Relaxed structures from a DFT study of an adlayer of Cp on Ni/Si-terminated NiSi(111)

They can include metastable forms and reference structures, such as a clean host or a free molecule. Learned potentials proposed many of the starting structures, and made any amorphous part.

A slab (C5H5Ni42Si48), relaxed in rev-vdW-DF2 with the first 51 atoms held:
100
Lattice="12.2077 0 0 -3.6401 9.4845 0 0 0 27.5" pbc="T T F"
Si 10.925 0.632 6
Si 5.643 3.794 6
Si 0.36 6.955 6
Ni 10.224 2.833 6.214
Ni 4.942 5.995 6.214
Ni -0.341 9.156 6.214
Si 5.426 0.475 6.349
Si 0.144 3.637 6.349
Si 7.069 6.798 6.349
Si 1.746 1.488 6.425
Si 8.671 4.65 6.425
Si 3.389 7.811 6.425
Ni 3.874 2.291 6.56
Ni -1.409 5.453 6.56
Ni 5.516 8.614 6.56
Si 8.455 1.331 6.774
Si 3.172 4.492 6.774
Si -2.11 7.654 6.774
Ni 6.365 2.25 7.511
Ni 1.083 5.412 7.511
Ni 8.008 8.573 7.511
Ni -0.119 1.743 7.78
Ni 6.806 4.905 7.78
Ni 1.523 8.066 7.78
Si 9.998 2.662 8.517
Si 4.716 5.824 8.517
Si -0.567 8.985 8.517
Ni 2.372 1.702 8.731
Ni 9.297 4.863 8.731
Ni 4.015 8.025 8.731
Si 6.102 0.357 8.942
Si 4.499 2.505 8.866
Si 0.82 3.518 8.942
Si -0.783 5.667 8.866
Si 7.745 6.68 8.942
Si 6.142 8.828 8.866
Ni 8.229 1.16 9.077
Ni 2.947 4.321 9.077
Ni -2.336 7.483 9.077
Si 0.603 0.2 9.291
Si 7.528 3.361 9.291
Si 2.246 6.522 9.291
Ni 10.721 1.119 10.028
Ni 5.438 4.28 10.028
Ni 0.156 7.441 10.028
Ni 4.236 0.612 10.296
Ni -1.046 3.773 10.296
Ni 5.879 6.934 10.296
Si 2.147 1.531 11.033
Si 9.072 4.692 11.033
Si 3.789 7.854 11.033
Ni 6.722 0.57 11.213
Ni 8.369 6.884 11.237
Ni 1.429 3.725 11.255
Si 8.84 1.361 11.384
Si 3.578 4.504 11.416
Si -1.692 7.693 11.401
Si 6.814 8.695 11.425
Si 5.188 2.366 11.519
Si -0.105 5.548 11.451
Ni -3.242 9.477 11.542
Ni 7.324 3.188 11.592
Ni 2.027 6.337 11.583
Si -0.295 2.214 11.839
Si 6.583 5.394 11.784
Si 1.344 8.562 11.795
Ni 4.466 6.302 12.549
Ni -0.772 9.478 12.54
Ni 9.744 3.1 12.613
Ni -2.019 5.816 12.793
Ni 4.939 8.912 12.812
Ni 3.296 2.628 12.87
Si 6.596 0.331 13.622
Si 1.247 3.5 13.646
Si 8.173 6.569 13.625
Ni 7.419 8.814 13.618
Ni 5.828 2.588 13.747
Ni 0.431 5.72 13.68
Si 0.97 0.053 13.902
Si 9.552 1.125 13.924
Si 4.187 4.412 14.044
Ni 6.338 5.119 13.972
Si 2.567 6.409 13.95
Si -1.052 7.578 14.009
Ni 1.149 8.223 13.985
Ni -0.451 1.886 14.098
Si 7.952 3.569 14.099
Si 4.265 0.96 14.219
Si -1.188 4.218 14.19
Si 5.82 7.303 14.238
C 9.205 1.661 15.744
C 8.914 3.187 15.775
C 10.309 3.866 15.928
C 10.634 1.524 16.206
H 8.47 1.036 16.27
C -0.961 2.745 16.302
H 11.075 0.573 16.507
H 8.259 3.456 16.621
H 10.319 4.73 16.607
H 0.043 2.913 16.693

A slab (C5H5Ni42Si48), relaxed in rev-vdW-DF2 with the first 51 atoms held:
100
Lattice="12.2077 0 0 -3.6401 9.4845 0 0 0 27.5" pbc="T T F"
Si 10.925 0.632 6
Si 5.643 3.794 6
Si 0.36 6.955 6
Ni 10.224 2.833 6.214
Ni 4.942 5.995 6.214
Ni -0.341 9.156 6.214
Si 5.426 0.475 6.349
Si 0.144 3.637 6.349
Si 7.069 6.798 6.349
Si 1.746 1.488 6.425
Si 8.671 4.65 6.425
Si 3.389 7.811 6.425
Ni 3.874 2.291 6.56
Ni -1.409 5.453 6.56
Ni 5.516 8.614 6.56
Si 8.455 1.331 6.774
Si 3.172 4.492 6.774
Si -2.11 7.654 6.774
Ni 6.365 2.25 7.511
Ni 1.083 5.412 7.511
Ni 8.008 8.573 7.511
Ni -0.119 1.743 7.78
Ni 6.806 4.905 7.78
Ni 1.523 8.066 7.78
Si 9.998 2.662 8.517
Si 4.716 5.824 8.517
Si -0.567 8.985 8.517
Ni 2.372 1.702 8.731
Ni 9.297 4.863 8.731
Ni 4.015 8.025 8.731
Si 6.102 0.357 8.942
Si 4.499 2.505 8.866
Si 0.82 3.518 8.942
Si -0.783 5.667 8.866
Si 7.745 6.68 8.942
Si 6.142 8.828 8.866
Ni 8.229 1.16 9.077
Ni 2.947 4.321 9.077
Ni -2.336 7.483 9.077
Si 0.603 0.2 9.291
Si 7.528 3.361 9.291
Si 2.246 6.522 9.291
Ni 10.721 1.119 10.028
Ni 5.438 4.28 10.028
Ni 0.156 7.441 10.028
Ni 4.236 0.612 10.296
Ni -1.046 3.773 10.296
Ni 5.879 6.934 10.296
Si 2.147 1.531 11.033
Si 9.072 4.692 11.033
Si 3.789 7.854 11.033
Ni 1.455 3.72 11.201
Ni 6.686 0.57 11.303
Ni 8.337 6.884 11.288
Si 8.853 1.358 11.421
Si 3.591 4.497 11.426
Si -1.708 7.643 11.43
Si 6.835 8.714 11.395
Si 5.178 2.382 11.483
Ni 7.318 3.147 11.527
Si -0.12 5.518 11.516
Ni 0.405 0.005 11.577
Ni 2.023 6.309 11.57
Si -0.301 2.234 11.77
Si 6.583 5.362 11.805
Si 1.324 8.514 11.776
Ni 4.45 6.3 12.592
Ni -0.779 9.447 12.55
Ni 9.742 3.111 12.651
Ni 4.954 8.943 12.7
Ni 3.309 2.602 12.858
Ni -2.032 5.753 12.877
Si 1.283 3.457 13.601
Ni 7.387 8.804 13.601
Ni 5.827 2.54 13.69
Ni 0.41 5.665 13.747
Si 8.111 6.59 13.677
Si 7.839 3.577 13.79
Ni -0.442 1.838 13.941
Si 2.535 6.388 13.937
Si -2.705 9.48 13.95
Si 4.18 4.378 14.037
Ni 6.293 5.171 14.022
Si -1.097 7.54 14.034
Ni 1.103 8.139 13.963
Si 3.082 9.475 14.025
Si 4.382 0.879 14.085
Si 9.593 1.123 14.055
Si -1.066 4.027 14.298
Si 5.631 7.429 14.3
C 4.014 9.38 15.733
C 8.744 0.988 15.825
C 4.826 8.062 15.984
H 8.36 1.97 16.139
H 4.217 7.259 16.427
H 6.922 0.017 16.556
C 9.772 0.386 16.733
C 5.968 8.536 16.831
H 10.585 0.959 17.181
H 6.625 7.856 17.377

A slab (C10H10Ni42Si48), relaxed in rev-vdW-DF2 with the first 51 atoms held:
110
Lattice="12.2077 0 0 -3.6401 9.4845 0 0 0 27.5" pbc="T T F"
Si 10.925 0.632 6
Si 5.643 3.794 6
Si 0.36 6.955 6
Ni 10.224 2.833 6.214
Ni 4.942 5.995 6.214
Ni -0.341 9.156 6.214
Si 5.426 0.475 6.349
Si 0.144 3.637 6.349
Si 7.069 6.798 6.349
Si 1.746 1.488 6.425
Si 8.671 4.65 6.425
Si 3.389 7.811 6.425
Ni 3.874 2.291 6.56
Ni -1.409 5.453 6.56
Ni 5.516 8.614 6.56
Si 8.455 1.331 6.774
Si 3.172 4.492 6.774
Si -2.11 7.654 6.774
Ni 6.365 2.25 7.511
Ni 1.083 5.412 7.511
Ni 8.008 8.573 7.511
Ni -0.119 1.743 7.78
Ni 6.806 4.905 7.78
Ni 1.523 8.066 7.78
Si 9.998 2.662 8.517
Si 4.716 5.824 8.517
Si -0.567 8.985 8.517
Ni 2.372 1.702 8.731
Ni 9.297 4.863 8.731
Ni 4.015 8.025 8.731
Si 6.102 0.357 8.942
Si 4.499 2.505 8.866
Si 0.82 3.518 8.942
Si -0.783 5.667 8.866
Si 7.745 6.68 8.942
Si 6.142 8.828 8.866
Ni 8.229 1.16 9.077
Ni 2.947 4.321 9.077
Ni -2.336 7.483 9.077
Si 0.603 0.2 9.291
Si 7.528 3.361 9.291
Si 2.246 6.522 9.291
Ni 10.721 1.119 10.028
Ni 5.438 4.28 10.028
Ni 0.156 7.441 10.028
Ni 4.236 0.612 10.296
Ni -1.046 3.773 10.296
Ni 5.879 6.934 10.296
Si 2.147 1.531 11.033
Si 9.072 4.692 11.033
Si 3.789 7.854 11.033
Ni 6.723 0.564 11.234
Ni 1.425 3.735 11.242
Ni 8.367 6.91 11.267
Si 8.849 1.36 11.387
Si 3.56 4.5 11.414
Si -1.686 7.691 11.405
Si 6.814 8.713 11.4
Si 5.188 2.367 11.488
Si -0.085 5.546 11.478
Ni 7.34 3.179 11.568
Ni 2.049 6.348 11.598
Ni -3.245 9.483 11.552
Si 6.635 5.395 11.732
Si -0.275 2.229 11.846
Si 1.312 8.562 11.777
Ni -0.793 9.481 12.543
Ni 9.774 3.097 12.606
Ni 4.45 6.253 12.606
Ni -2.002 5.815 12.801
Ni 4.927 8.905 12.784
Ni 3.302 2.618 12.856
Si 6.576 0.255 13.636
Si 1.276 3.523 13.644
Ni 7.409 8.777 13.592
Ni 5.895 2.533 13.701
Ni 0.516 5.771 13.708
Si 8.167 6.567 13.653
Si 0.952 0.058 13.903
Si 9.568 1.103 13.915
Ni 6.413 5.065 13.882
Si 2.65 6.76 14.034
Si -1.08 7.572 14.031
Ni 1.053 8.311 13.959
Ni -0.449 1.888 14.093
Si 8.009 3.534 14.076
Si 4.298 4.262 14.055
Si 4.253 1.023 14.219
Si -1.13 4.24 14.183
Si 5.747 7.312 14.232
C 9.23 1.654 15.736
C 3.517 6.408 15.739
C 8.954 3.185 15.764
C 3.811 4.888 15.844
C 10.354 3.857 15.915
C 4.902 7.089 15.969
C 10.666 1.507 16.172
H 2.971 4.303 16.249
H 8.496 1.047 16.285
C -0.918 2.726 16.265
H 11.106 0.554 16.469
H 2.816 6.723 16.534
H 4.817 8.058 16.486
H 8.303 3.462 16.61
H 10.371 4.708 16.612
C 5.079 4.832 16.645
H 0.089 2.885 16.653
C 5.674 6.04 16.721
H 5.488 3.901 17.043
H 6.636 6.239 17.197

A slab (C10H10Ni42Si48), relaxed in rev-vdW-DF2 with the first 51 atoms held:
110
Lattice="12.2077 0 0 -3.6401 9.4845 0 0 0 27.5" pbc="T T F"
Si 10.925 0.632 6
Si 5.643 3.794 6
Si 0.36 6.955 6
Ni 10.224 2.833 6.214
Ni 4.942 5.995 6.214
Ni -0.341 9.156 6.214
Si 5.426 0.475 6.349
Si 0.144 3.637 6.349
Si 7.069 6.798 6.349
Si 1.746 1.488 6.425
Si 8.671 4.65 6.425
Si 3.389 7.811 6.425
Ni 3.874 2.291 6.56
Ni -1.409 5.453 6.56
Ni 5.516 8.614 6.56
Si 8.455 1.331 6.774
Si 3.172 4.492 6.774
Si -2.11 7.654 6.774
Ni 6.365 2.25 7.511
Ni 1.083 5.412 7.511
Ni 8.008 8.573 7.511
Ni -0.119 1.743 7.78
Ni 6.806 4.905 7.78
Ni 1.523 8.066 7.78
Si 9.998 2.662 8.517
Si 4.716 5.824 8.517
Si -0.567 8.985 8.517
Ni 2.372 1.702 8.731
Ni 9.297 4.863 8.731
Ni 4.015 8.025 8.731
Si 6.102 0.357 8.942
Si 4.499 2.505 8.866
Si 0.82 3.518 8.942
Si -0.783 5.667 8.866
Si 7.745 6.68 8.942
Si 6.142 8.828 8.866
Ni 8.229 1.16 9.077
Ni 2.947 4.321 9.077
Ni -2.336 7.483 9.077
Si 0.603 0.2 9.291
Si 7.528 3.361 9.291
Si 2.246 6.522 9.291
Ni 10.721 1.119 10.028
Ni 5.438 4.28 10.028
Ni 0.156 7.441 10.028
Ni 4.236 0.612 10.296
Ni -1.046 3.773 10.296
Ni 5.879 6.934 10.296
Si 2.147 1.531 11.033
Si 9.072 4.692 11.033
Si 3.789 7.854 11.033
Ni 6.707 0.578 11.243
Ni 8.368 6.894 11.226
Ni 1.431 3.735 11.272
Si 8.837 1.36 11.383
Si 3.59 4.525 11.402
Si -0.107 5.554 11.385
Si -1.712 7.703 11.373
Si 5.2 2.387 11.488
Si 6.835 8.693 11.463
Ni 0.416 0.018 11.56
Ni 7.33 3.195 11.601
Ni 2.042 6.324 11.552
Si -0.317 2.225 11.823
Si 6.602 5.403 11.781
Si 1.366 8.555 11.843
Ni 4.496 6.313 12.54
Ni 9.732 3.105 12.623
Ni -0.791 9.437 12.607
Ni -2.005 5.788 12.748
Ni 3.281 2.655 12.808
Ni 4.949 8.918 12.823
Si 6.565 0.353 13.645
Si 1.247 3.445 13.645
Ni 0.492 5.651 13.577
Si 8.223 6.601 13.63
Ni 5.821 2.606 13.728
Ni 7.529 8.874 13.668
Si 9.528 1.125 13.936
Si 2.606 6.395 13.908
Si -1 7.448 13.908
Si 4.219 4.412 14.024
Ni 6.36 5.145 13.966
Si 1.082 0.412 14.052
Ni -0.535 1.967 14.072
Si 7.953 3.59 14.102
Ni 1.195 8.22 14.087
Si 4.162 1.083 14.189
Si -1.197 4.261 14.195
Si 5.897 7.343 14.222
C -1.356 7.991 15.726
C 2.012 0.038 15.751
C 9.208 1.681 15.757
C 8.909 3.206 15.781
C 3.415 0.706 15.915
C 10.301 3.902 15.935
C 10.646 1.554 16.188
C 0.072 7.841 16.184
H 8.49 1.057 16.31
C -0.955 2.782 16.281
H -2.1 7.383 16.262
C 0.698 9.056 16.284
H 11.095 0.605 16.482
H 0.511 6.884 16.47
H 1.363 0.314 16.601
H 3.428 1.559 16.609
H 8.252 3.476 16.624
H 10.302 4.745 16.642
H 0.055 2.954 16.656
H 1.706 9.211 16.671

A slab (C10H10Ni42Si48), relaxed in rev-vdW-DF2 with the first 51 atoms held:
110
Lattice="12.2077 0 0 -3.6401 9.4845 0 0 0 27.5" pbc="T T F"
Si 10.925 0.632 6
Si 5.643 3.794 6
Si 0.36 6.955 6
Ni 10.224 2.833 6.214
Ni 4.942 5.995 6.214
Ni -0.341 9.156 6.214
Si 5.426 0.475 6.349
Si 0.144 3.637 6.349
Si 7.069 6.798 6.349
Si 1.746 1.488 6.425
Si 8.671 4.65 6.425
Si 3.389 7.811 6.425
Ni 3.874 2.291 6.56
Ni -1.409 5.453 6.56
Ni 5.516 8.614 6.56
Si 8.455 1.331 6.774
Si 3.172 4.492 6.774
Si -2.11 7.654 6.774
Ni 6.365 2.25 7.511
Ni 1.083 5.412 7.511
Ni 8.008 8.573 7.511
Ni -0.119 1.743 7.78
Ni 6.806 4.905 7.78
Ni 1.523 8.066 7.78
Si 9.998 2.662 8.517
Si 4.716 5.824 8.517
Si -0.567 8.985 8.517
Ni 2.372 1.702 8.731
Ni 9.297 4.863 8.731
Ni 4.015 8.025 8.731
Si 6.102 0.357 8.942
Si 4.499 2.505 8.866
Si 0.82 3.518 8.942
Si -0.783 5.667 8.866
Si 7.745 6.68 8.942
Si 6.142 8.828 8.866
Ni 8.229 1.16 9.077
Ni 2.947 4.321 9.077
Ni -2.336 7.483 9.077
Si 0.603 0.2 9.291
Si 7.528 3.361 9.291
Si 2.246 6.522 9.291
Ni 10.721 1.119 10.028
Ni 5.438 4.28 10.028
Ni 0.156 7.441 10.028
Ni 4.236 0.612 10.296
Ni -1.046 3.773 10.296
Ni 5.879 6.934 10.296
Si 2.147 1.531 11.033
Si 9.072 4.692 11.033
Si 3.789 7.854 11.033
Ni 6.725 0.572 11.226
Ni 1.424 3.739 11.243
Ni 8.356 6.897 11.271
Si 8.853 1.381 11.373
Si 3.554 4.521 11.384
Si -1.693 7.689 11.401
Si 6.817 8.716 11.386
Si 5.191 2.37 11.464
Si -0.084 5.549 11.487
Ni 0.399 0.003 11.553
Ni 7.34 3.18 11.561
Ni 2.046 6.357 11.601
Si -0.278 2.232 11.847
Si 6.608 5.388 11.822
Si 1.318 8.565 11.781
Ni -0.788 9.476 12.541
Ni 9.773 3.116 12.607
Ni 4.448 6.268 12.623
Ni 4.919 8.952 12.748
Ni 3.305 2.598 12.825
Ni -2.004 5.82 12.806
Si 6.579 0.281 13.63
Si 1.28 3.517 13.645
Si 8.17 6.61 13.646
Ni 7.415 8.816 13.578
Ni 5.885 2.554 13.67
Ni 0.535 5.771 13.726
Si 0.961 0.077 13.908
Si 9.562 1.129 13.909
Si 4.244 4.289 13.939
Si -1.067 7.576 14.024
Ni 1.074 8.31 13.966
Ni -0.451 1.902 14.095
Si 8.004 3.576 14.053
Ni 6.389 5.132 14.069
Si 2.667 6.755 14.098
Si 4.252 1.023 14.223
Si -1.124 4.25 14.188
Si 5.726 7.425 14.195
C 9.211 1.673 15.727
C 8.936 3.205 15.752
C 3.919 4.849 15.759
C 3.619 6.373 15.778
C 10.338 3.875 15.914
C 5.009 7.072 15.935
C 10.643 1.525 16.178
C 5.354 4.726 16.2
H 8.471 1.065 16.268
C -0.941 2.743 16.277
H 3.199 4.226 16.309
C 5.958 5.954 16.292
H 11.08 0.57 16.47
H 5.804 3.777 16.494
H 8.288 3.48 16.602
H 10.351 4.727 16.609
H 2.959 6.645 16.619
H 5.006 7.919 16.637
H 0.065 2.9 16.668
H 6.969 6.128 16.667

A slab (C15H15Ni42Si48), relaxed in rev-vdW-DF2 with the first 51 atoms held:
120
Lattice="12.2077 0 0 -3.6401 9.4845 0 0 0 27.5" pbc="T T F"
Si 10.925 0.632 6
Si 5.643 3.794 6
Si 0.36 6.955 6
Ni 10.224 2.833 6.214
Ni 4.942 5.995 6.214
Ni -0.341 9.156 6.214
Si 5.426 0.475 6.349
Si 0.144 3.637 6.349
Si 7.069 6.798 6.349
Si 1.746 1.488 6.425
Si 8.671 4.65 6.425
Si 3.389 7.811 6.425
Ni 3.874 2.291 6.56
Ni -1.409 5.453 6.56
Ni 5.516 8.614 6.56
Si 8.455 1.331 6.774
Si 3.172 4.492 6.774
Si -2.11 7.654 6.774
Ni 6.365 2.25 7.511
Ni 1.083 5.412 7.511
Ni 8.008 8.573 7.511
Ni -0.119 1.743 7.78
Ni 6.806 4.905 7.78
Ni 1.523 8.066 7.78
Si 9.998 2.662 8.517
Si 4.716 5.824 8.517
Si -0.567 8.985 8.517
Ni 2.372 1.702 8.731
Ni 9.297 4.863 8.731
Ni 4.015 8.025 8.731
Si 6.102 0.357 8.942
Si 4.499 2.505 8.866
Si 0.82 3.518 8.942
Si -0.783 5.667 8.866
Si 7.745 6.68 8.942
Si 6.142 8.828 8.866
Ni 8.229 1.16 9.077
Ni 2.947 4.321 9.077
Ni -2.336 7.483 9.077
Si 0.603 0.2 9.291
Si 7.528 3.361 9.291
Si 2.246 6.522 9.291
Ni 10.721 1.119 10.028
Ni 5.438 4.28 10.028
Ni 0.156 7.441 10.028
Ni 4.236 0.612 10.296
Ni -1.046 3.773 10.296
Ni 5.879 6.934 10.296
Si 2.147 1.531 11.033
Si 9.072 4.692 11.033
Si 3.789 7.854 11.033
Ni 6.715 0.586 11.265
Ni 1.432 3.748 11.266
Ni 8.357 6.909 11.266
Si 8.856 1.348 11.408
Si 5.191 2.386 11.445
Si 3.573 4.509 11.408
Si -0.091 5.548 11.446
Si -1.71 7.671 11.408
Si 6.834 8.71 11.445
Ni 0.419 0.013 11.573
Ni 7.344 3.175 11.574
Ni 2.061 6.337 11.574
Si -0.287 2.238 11.75
Si 6.638 5.4 11.752
Si 1.356 8.561 11.75
Ni 9.753 3.098 12.605
Ni 4.471 6.26 12.604
Ni -0.812 9.421 12.605
Ni 3.293 2.603 12.8
Ni -1.989 5.766 12.8
Ni 4.935 8.928 12.799
Si 6.553 0.273 13.659
Ni 5.86 2.513 13.654
Si 1.271 3.435 13.659
Ni 0.578 5.674 13.655
Si 8.196 6.597 13.659
Ni 7.504 8.836 13.653
Ni -0.523 1.942 13.907
Ni 6.402 5.104 13.911
Ni 1.119 8.264 13.907
Si 1.048 0.393 14.018
Si 9.579 1.078 14.012
Si 7.972 3.553 14.018
Si 4.295 4.241 14.01
Si 2.691 6.716 14.02
Si -0.986 7.402 14.013
Si 4.143 1.046 14.227
Si -1.14 4.208 14.227
Si 5.786 7.372 14.224
C 1.913 0.062 15.735
C 8.838 3.222 15.735
C 3.56 6.386 15.736
C 9.123 1.695 15.81
C 3.843 4.859 15.808
C -1.443 8.02 15.81
C 3.302 0.743 15.955
C 10.228 3.903 15.954
C 4.95 7.066 15.952
H 8.3 1.115 16.255
H 3.021 4.279 16.257
H -2.267 7.44 16.255
H 1.222 0.369 16.541
C 10.441 1.613 16.523
H 3.231 1.677 16.535
H 8.148 3.529 16.542
C 5.164 4.774 16.515
H 10.156 4.837 16.535
H 2.87 6.694 16.543
C -0.127 7.937 16.525
H 4.882 7.998 16.536
C 11.044 2.82 16.605
C 5.769 5.981 16.595
C 0.477 9.144 16.607
H 5.6 3.83 16.849
H 10.876 0.669 16.86
H 0.308 6.994 16.863
H -0.174 2.997 17.032
H 6.76 6.157 17.019
H 1.467 9.321 17.034

A slab (C15H15Ni42Si48), relaxed in rev-vdW-DF2 with the first 51 atoms held:
120
Lattice="12.2077 0 0 -3.6401 9.4845 0 0 0 27.5" pbc="T T F"
Si 10.925 0.632 6
Si 5.643 3.794 6
Si 0.36 6.955 6
Ni 10.224 2.833 6.214
Ni 4.942 5.995 6.214
Ni -0.341 9.156 6.214
Si 5.426 0.475 6.349
Si 0.144 3.637 6.349
Si 7.069 6.798 6.349
Si 1.746 1.488 6.425
Si 8.671 4.65 6.425
Si 3.389 7.811 6.425
Ni 3.874 2.291 6.56
Ni -1.409 5.453 6.56
Ni 5.516 8.614 6.56
Si 8.455 1.331 6.774
Si 3.172 4.492 6.774
Si -2.11 7.654 6.774
Ni 6.365 2.25 7.511
Ni 1.083 5.412 7.511
Ni 8.008 8.573 7.511
Ni -0.119 1.743 7.78
Ni 6.806 4.905 7.78
Ni 1.523 8.066 7.78
Si 9.998 2.662 8.517
Si 4.716 5.824 8.517
Si -0.567 8.985 8.517
Ni 2.372 1.702 8.731
Ni 9.297 4.863 8.731
Ni 4.015 8.025 8.731
Si 6.102 0.357 8.942
Si 4.499 2.505 8.866
Si 0.82 3.518 8.942
Si -0.783 5.667 8.866
Si 7.745 6.68 8.942
Si 6.142 8.828 8.866
Ni 8.229 1.16 9.077
Ni 2.947 4.321 9.077
Ni -2.336 7.483 9.077
Si 0.603 0.2 9.291
Si 7.528 3.361 9.291
Si 2.246 6.522 9.291
Ni 10.721 1.119 10.028
Ni 5.438 4.28 10.028
Ni 0.156 7.441 10.028
Ni 4.236 0.612 10.296
Ni -1.046 3.773 10.296
Ni 5.879 6.934 10.296
Si 2.147 1.531 11.033
Si 9.072 4.692 11.033
Si 3.789 7.854 11.033
Ni 6.708 0.587 11.261
Ni 1.425 3.749 11.261
Ni 8.35 6.91 11.262
Si 8.85 1.378 11.375
Si 5.195 2.392 11.427
Si 3.567 4.539 11.375
Si -0.087 5.554 11.427
Si -1.715 7.701 11.375
Si 6.838 8.715 11.427
Ni 0.417 0.026 11.571
Ni 7.342 3.187 11.571
Ni 2.06 6.349 11.571
Si -0.3 2.244 11.822
Si 6.625 5.405 11.822
Si 1.342 8.566 11.821
Ni 9.755 3.12 12.614
Ni 4.474 6.282 12.613
Ni -0.809 9.443 12.614
Ni 3.283 2.634 12.761
Ni -1.999 5.795 12.761
Ni 4.926 8.957 12.76
Ni 5.871 2.554 13.638
Ni 0.587 5.715 13.638
Ni 7.513 8.877 13.637
Si 6.561 0.315 13.653
Si 1.277 3.476 13.652
Si 8.203 6.639 13.653
Si 9.544 1.124 13.934
Si 4.262 4.287 13.933
Si -1.02 7.448 13.934
Si 1.062 0.433 14.04
Si 7.987 3.593 14.041
Si 2.704 6.755 14.04
Ni -0.533 1.994 14.053
Ni 6.394 5.156 14.054
Ni 1.111 8.317 14.053
Si 4.141 1.133 14.193
Si -1.143 4.295 14.193
Si 5.783 7.457 14.193
C 1.982 0.075 15.747
C 9.199 1.706 15.748
C 8.908 3.235 15.748
C 3.916 4.869 15.748
C 3.625 6.398 15.747
C -1.366 8.03 15.748
C 3.374 0.77 15.919
C 10.3 3.93 15.919
C 5.017 7.093 15.919
C 10.63 1.585 16.204
C 5.347 4.749 16.204
C 0.064 7.911 16.207
H 8.47 1.1 16.306
C -0.971 2.81 16.297
H 3.186 4.264 16.306
C 5.953 5.973 16.298
H -2.097 7.425 16.305
C 0.669 9.136 16.301
H 11.085 0.634 16.486
H 5.801 3.797 16.486
H 0.518 6.96 16.489
H 1.322 0.352 16.588
H 3.361 1.621 16.619
H 8.249 3.513 16.59
H 10.289 4.778 16.62
H 2.966 6.677 16.588
H 5.006 7.942 16.619
H 0.041 2.981 16.67
H 6.966 6.145 16.67
H 1.681 9.307 16.673

A slab (C15H15Ni42Si48), relaxed in rev-vdW-DF2 with the first 51 atoms held:
120
Lattice="12.2077 0 0 -3.6401 9.4845 0 0 0 27.5" pbc="T T F"
Si 10.925 0.632 6
Si 5.643 3.794 6
Si 0.36 6.955 6
Ni 10.224 2.833 6.214
Ni 4.942 5.995 6.214
Ni -0.341 9.156 6.214
Si 5.426 0.475 6.349
Si 0.144 3.637 6.349
Si 7.069 6.798 6.349
Si 1.746 1.488 6.425
Si 8.671 4.65 6.425
Si 3.389 7.811 6.425
Ni 3.874 2.291 6.56
Ni -1.409 5.453 6.56
Ni 5.516 8.614 6.56
Si 8.455 1.331 6.774
Si 3.172 4.492 6.774
Si -2.11 7.654 6.774
Ni 6.365 2.25 7.511
Ni 1.083 5.412 7.511
Ni 8.008 8.573 7.511
Ni -0.119 1.743 7.78
Ni 6.806 4.905 7.78
Ni 1.523 8.066 7.78
Si 9.998 2.662 8.517
Si 4.716 5.824 8.517
Si -0.567 8.985 8.517
Ni 2.372 1.702 8.731
Ni 9.297 4.863 8.731
Ni 4.015 8.025 8.731
Si 6.102 0.357 8.942
Si 4.499 2.505 8.866
Si 0.82 3.518 8.942
Si -0.783 5.667 8.866
Si 7.745 6.68 8.942
Si 6.142 8.828 8.866
Ni 8.229 1.16 9.077
Ni 2.947 4.321 9.077
Ni -2.336 7.483 9.077
Si 0.603 0.2 9.291
Si 7.528 3.361 9.291
Si 2.246 6.522 9.291
Ni 10.721 1.119 10.028
Ni 5.438 4.28 10.028
Ni 0.156 7.441 10.028
Ni 4.236 0.612 10.296
Ni -1.046 3.773 10.296
Ni 5.879 6.934 10.296
Si 2.147 1.531 11.033
Si 9.072 4.692 11.033
Si 3.789 7.854 11.033
Ni 6.716 0.59 11.265
Ni 1.424 3.738 11.268
Ni 8.359 6.916 11.259
Si 8.853 1.362 11.386
Si 3.568 4.503 11.411
Si -0.091 5.55 11.437
Si -1.706 7.687 11.399
Si 6.836 8.711 11.43
Si 5.191 2.387 11.458
Ni 0.418 0.016 11.572
Ni 7.341 3.183 11.579
Ni 2.062 6.338 11.574
Si 6.646 5.404 11.743
Si 1.357 8.564 11.738
Si -0.307 2.237 11.823
Ni 9.751 3.108 12.617
Ni 4.474 6.254 12.599
Ni -0.811 9.433 12.601
Ni 3.292 2.607 12.814
Ni -1.999 5.803 12.777
Ni 4.939 8.911 12.785
Ni 0.581 5.697 13.647
Ni 7.492 8.843 13.633
Si 6.556 0.265 13.658
Ni 5.874 2.51 13.674
Si 1.271 3.46 13.653
Si 8.194 6.607 13.659
Si 9.537 1.101 13.932
Ni 6.416 5.092 13.895
Ni 1.119 8.265 13.887
Si 1.043 0.429 13.993
Si 4.309 4.241 14.03
Si 2.694 6.722 14.011
Si -0.984 7.419 14.022
Ni -0.55 1.984 14.055
Si 7.987 3.547 14.068
Si 4.15 1.038 14.234
Si -1.152 4.29 14.202
Si 5.791 7.353 14.222
C 1.892 0.084 15.718
C 9.206 1.676 15.749
C 3.553 6.4 15.729
C 8.918 3.205 15.765
C 3.837 4.875 15.823
C -1.468 8.043 15.811
C 10.311 3.899 15.929
C 3.28 0.761 15.955
C 4.942 7.079 15.953
C 10.648 1.548 16.17
H -2.307 7.468 16.234
H 8.487 1.067 16.317
C -0.95 2.774 16.267
H 3.002 4.3 16.255
H 1.201 0.395 16.525
H 11.098 0.595 16.452
H 3.202 1.712 16.507
H 2.857 6.716 16.528
H 4.864 8.029 16.506
H 0.062 2.941 16.642
H 8.257 3.481 16.604
H 10.31 4.732 16.648
C 5.132 4.804 16.578
C -0.179 7.969 16.578
C 5.734 6.011 16.653
C 0.423 9.175 16.662
H 5.556 3.865 16.941
H 0.243 7.029 16.941
H 6.715 6.195 17.098
H 1.4 9.357 17.116
